Relaxed structures: Ba3Mn2CoO9

One point defect at a time was put into Ba3Mn2CoO9: O vacancy (site 1 of 3); Ba vacancy (site 2 of 3). The perfect cell has 30 atoms. Its lattice was held, and the atoms relaxed.

Ba3Mn2CoO9 (R3m), spin-polarized, relaxed in PBEsol:
{"group": "R3m", "cell": {"a": 5.582, "c": 20.622}, "sites": [["Ba", "3a", 0, 0, 0.001], ["Ba", "3a", 0, 0, 0.217], ["Ba", "3a", 0, 0, 0.7829], ["Co", "3a", 0, 0, 0.4997], ["Mn", "3a", 0, 0, 0.3811], ["Mn", "3a", 0, 0, 0.6189], ["O", "9b", 0.0388, 0.5194, 0.2249], ["O", "9b", 0.1672, 0.3343, 0.3333], ["O", "9b", 0.1849, 0.3698, 0.1083]]}

A neutral O vacancy (site 1 of 3) in Ba3Mn2CoO9 (R3m), 30-atom cell, spin-polarized, relaxed in PBEsol:
29
Lattice="-5.5824 0 0 -2.7912 4.8345 0 2.7912 1.6115 -13.7479" pbc="T T T"
Mn -2.791 4.651 -12.674
O -4.019 5.598 -11.643
O -1.563 5.598 -11.643
O -2.791 3.349 -11.481
Ba 0 3.29 -11.164
Co -2.791 4.89 -10.337
Ba -2.791 1.637 -9.191
O 0 1.477 -9.125
O -4.029 4.161 -9.13
O -1.554 4.161 -9.13
Mn -2.791 4.853 -7.876
O -1.396 0.805 -6.874
O 1.396 0.805 -6.874
O -2.791 3.223 -6.874
Ba 0 3.223 -6.874
Mn -2.791 1.593 -5.872
O -4.029 2.285 -4.618
O -1.554 2.285 -4.618
Ba -2.791 4.809 -4.557
O -5.582 4.969 -4.623
Co -2.791 1.556 -3.411
Ba -5.582 3.156 -2.584
O -2.791 3.097 -2.266
O -4.019 0.848 -2.105
O -1.563 0.848 -2.105
Mn -2.791 1.795 -1.074
Ba 0 0 0
O -4.187 2.415 0.001
O -1.396 2.415 0.001

A neutral Ba vacancy (site 2 of 3) in Ba3Mn2CoO9 (R3m), 30-atom cell, spin-polarized, relaxed in PBEsol:
29
Lattice="-5.5824 0 0 -2.7912 4.8345 0 2.7912 1.6115 -13.7479" pbc="T T T"
O 0 1.651 -13.71
O -1.362 4.009 -13.71
O 1.362 4.009 -13.71
Mn -2.791 4.835 -12.84
O -2.791 3.41 -11.533
O -4.025 5.547 -11.533
O -1.557 5.547 -11.533
Ba 0 3.223 -11.379
Co -2.791 4.835 -10.35
Ba -2.791 1.612 -9.277
O 0 1.41 -9.132
O -4.012 4.129 -9.132
O -1.57 4.129 -9.132
Mn -2.791 4.835 -7.846
O -2.791 3.235 -6.9
O -4.177 5.634 -6.9
O -1.406 5.634 -6.9
Ba -5.582 3.223 -6.715
Mn -2.791 1.612 -5.893
O -4.003 2.311 -4.655
O -1.58 2.311 -4.655
O -5.582 5.047 -4.655
Ba -2.791 4.835 -4.246
Co -2.791 1.612 -3.415
O -3.991 0.919 -2.213
O -1.592 0.919 -2.213
O -2.791 2.997 -2.213
Mn -2.791 1.612 -0.992
Ba -2.791 4.835 -0.186

A neutral Ba vacancy (site 2 of 3) in Ba3Mn2CoO9 (R3m), 30-atom cell, spin-polarized, relaxed in r2SCAN:
29
Lattice="-5.6446 0 0 -2.8223 4.8884 0 2.8223 1.6295 -13.8513" pbc="T T T"
O 0 1.666 -13.798
O -1.38 4.055 -13.798
O 1.38 4.055 -13.798
Mn -2.822 4.888 -12.934
O -2.822 3.465 -11.597
O -4.055 5.6 -11.597
O -1.59 5.6 -11.597
Ba 0 3.259 -11.455
Co -2.822 4.888 -10.426
Ba -2.822 1.629 -9.325
O 0 1.416 -9.218
O -4.049 4.18 -9.218
O -1.596 4.18 -9.218
Mn -2.822 4.888 -7.912
O -2.822 3.269 -6.952
O -4.225 5.698 -6.952
O -1.42 5.698 -6.952
Ba -5.645 3.259 -6.773
Mn -2.822 1.629 -5.931
O -4.035 2.33 -4.681
O -1.609 2.33 -4.681
O -5.645 5.117 -4.681
Ba -2.822 4.888 -4.311
Co -2.822 1.629 -3.445
O -4.023 0.936 -2.257
O -1.622 0.936 -2.257
O -2.822 3.016 -2.257
Mn -2.822 1.629 -0.983
Ba -2.822 4.888 -0.204
